Relaxed structures: SrHf0.5Sn0.5O3/Sr0.5Pb0.5HfO3 on Sr0.5Pb0.5HfO3(001)

Each layer is strained to the substrate's lattice, and an alloy is one ordered cell. In a superlattice, the layers' middles were held while the interfaces relaxed.

Bulk SrHf0.5Sn0.5O3, strained in its (001) plane, started from a⁻a⁻c⁺ tilts (SrHf0.5Sn0.5O3), relaxed in r2SCAN:
{"group": "P2_1/c", "cell": {"a": 5.797, "b": 5.797, "c": 9.946, "beta": 125.62}, "sites": [["Hf", "2c", 0, 0, 0.5], ["O", "4e", 0.1835, 0.0125, 0.751], ["O", "4e", 0.2599, 0.7234, 0.5354], ["O", "4e", 0.312, 0.2242, 0.535], ["Sn", "2b", 0.5, 0, 0], ["Sr", "4e", 0.2556, 0.0225, 0.2504]]}

Bulk SrHf0.5Sn0.5O3, strained in its (001) plane, started from a⁻a⁻c⁻ tilts (SrHf0.5Sn0.5O3), relaxed in r2SCAN:
{"group": "P-1", "cell": {"a": 5.751, "b": 5.751, "c": 5.755, "alpha": 90.87, "beta": 119.49, "gamma": 119.47}, "sites": [["Hf", "1a", 0, 0, 0], ["O", "2i", 0.0015, 0.7885, 0.2898], ["O", "2i", 0.0712, 0.7487, 0.8204], ["O", "2i", 0.4987, 0.7108, 0.7115], ["Sn", "1g", 0, 0.5, 0.5], ["Sr", "2i", 0.4927, 0.2496, 0.7423]]}

Bulk Sr0.5Pb0.5HfO3, strained in its (001) plane, started from a⁻a⁻c⁻ tilts (Sr0.5Pb0.5HfO3), relaxed in r2SCAN:
{"group": "P2/c", "cell": {"a": 5.797, "b": 5.797, "c": 8.212, "beta": 90.4}, "sites": [["Hf", "2c", 0, 0.5, 0], ["Hf", "2d", 0.5, 0, 0], ["O", "2e", 0, 0.4389, 0.75], ["O", "2f", 0.5, 0.0611, 0.75], ["O", "4g", 0.2223, 0.2224, 0.0322], ["O", "4g", 0.284, 0.2845, 0.4711], ["Pb", "2e", 0, 0.0003, 0.25], ["Sr", "2f", 0.5, 0.5, 0.25]]}

A superlattice of the two layers (17 Hf, 72 O, 6 Pb, 7 Sn and 18 Sr atoms), relaxed in r2SCAN:
120
Lattice="5.797 0 0 0 5.797 0 -0.0152 0 48.8091" pbc="T T T"
Hf 0.007 0.038 0.008
Sn 2.888 2.894 0.008
O 4.161 1.272 0.258
O 4.485 4.195 0.287
O 2.54 2.967 2.037
Pb 5.74 2.991 2.028
O 0.374 5.729 2.049
Sr 2.918 5.682 2.04
O 4.501 4.186 3.785
O 4.136 1.235 3.852
Hf 5.792 0.024 4.1
Hf 2.896 2.896 4.093
O 1.308 1.583 4.406
O 1.629 4.52 4.365
Sr 2.871 0.128 6.142
O 3.284 2.858 6.14
Pb 0.043 3.022 6.138
O 5.405 5.691 6.146
O 1.295 1.605 7.865
O 1.647 4.544 7.94
Hf 0 0 8.194
Hf 2.898 2.898 8.194
O 4.15 1.253 8.448
O 4.502 4.192 8.522
O 0.391 0.072 10.242
Pb 5.75 2.822 10.242
O 2.515 2.939 10.242
Sr 2.923 5.671 10.242
O 4.15 1.253 12.037
O 4.502 4.192 11.962
Hf 0 0 12.291
Hf 2.898 2.898 12.291
O 1.647 4.544 12.545
O 1.295 1.605 12.619
Sr 2.874 0.126 14.339
O 3.282 2.858 14.339
Pb 0.047 2.975 14.339
O 5.406 5.725 14.339
O 1.289 1.615 16.063
O 1.65 4.552 16.135
Hf 2.902 2.903 16.388
Hf -0.001 5.787 16.382
O 4.155 1.262 16.645
O 4.494 4.203 16.711
O 0.393 0.121 18.431
Pb 5.764 2.742 18.436
O 2.509 2.94 18.437
Sr 2.927 5.671 18.435
O 4.174 1.283 20.205
O 4.481 4.222 20.171
Hf 2.903 2.903 20.48
Hf 0.005 5.766 20.473
O 1.659 4.561 20.723
O 1.298 1.611 20.784
Sr 2.88 0.114 22.529
O 5.422 0.08 22.521
Pb 0.058 2.791 22.54
O 3.256 2.826 22.534
O 1.314 1.599 24.282
O 1.636 4.524 24.309
Sn 2.908 2.902 24.56
Hf -0.006 5.756 24.56
O 4.203 1.312 24.852
O 4.476 4.217 24.873
O 0.389 0.086 26.588
Sr 5.764 2.746 26.586
O 2.504 2.959 26.571
Sr 2.922 5.673 26.58
O 4.195 1.293 28.32
O 4.505 4.194 28.314
Hf 2.895 2.899 28.599
Sn -0.004 5.795 28.6
O 1.287 1.601 28.884
O 1.597 4.506 28.882
Sr 2.864 0.132 30.623
O 3.285 2.827 30.628
Sr 0.024 3.029 30.616
O 5.401 5.721 30.611
O 1.296 1.604 32.353
O 1.6 4.497 32.356
Hf -0.006 0 32.639
Sn 2.893 2.898 32.639
O 4.185 1.3 32.922
O 4.49 4.193 32.925
O 0.384 0.072 34.669
Sr 5.76 2.768 34.664
O 2.5 2.971 34.652
Sr 2.921 5.666 34.657
O 4.192 1.295 36.395
O 4.496 4.198 36.399
Sn -0.008 0 36.682
Hf 2.89 2.898 36.682
O 1.284 1.599 36.965
O 1.589 4.502 36.968
Sr 2.859 0.131 38.706
O 3.281 2.826 38.711
Sr 0.02 3.029 38.7
O 5.396 5.725 38.694
O 1.29 1.605 40.438
O 1.597 4.498 40.445
Hf -0.01 0 40.725
Sn 2.889 2.898 40.726
O 4.179 1.297 41.007
O 4.487 4.191 41.012
O 2.499 2.968 42.74
Sr 2.917 5.664 42.746
O 0.377 0.077 42.757
Sr 5.757 2.767 42.752
O 4.183 1.289 44.491
O 4.496 4.194 44.488
Sn -0.012 0.001 44.771
Hf 2.886 2.897 44.772
O 1.588 4.505 45.049
O 1.275 1.604 45.056
Sr 2.86 0.124 46.793
O 3.275 2.838 46.803
Sr 0.017 3.05 46.787
O 5.395 5.709 46.786
O 1.304 1.582 48.503
O 1.581 4.487 48.527
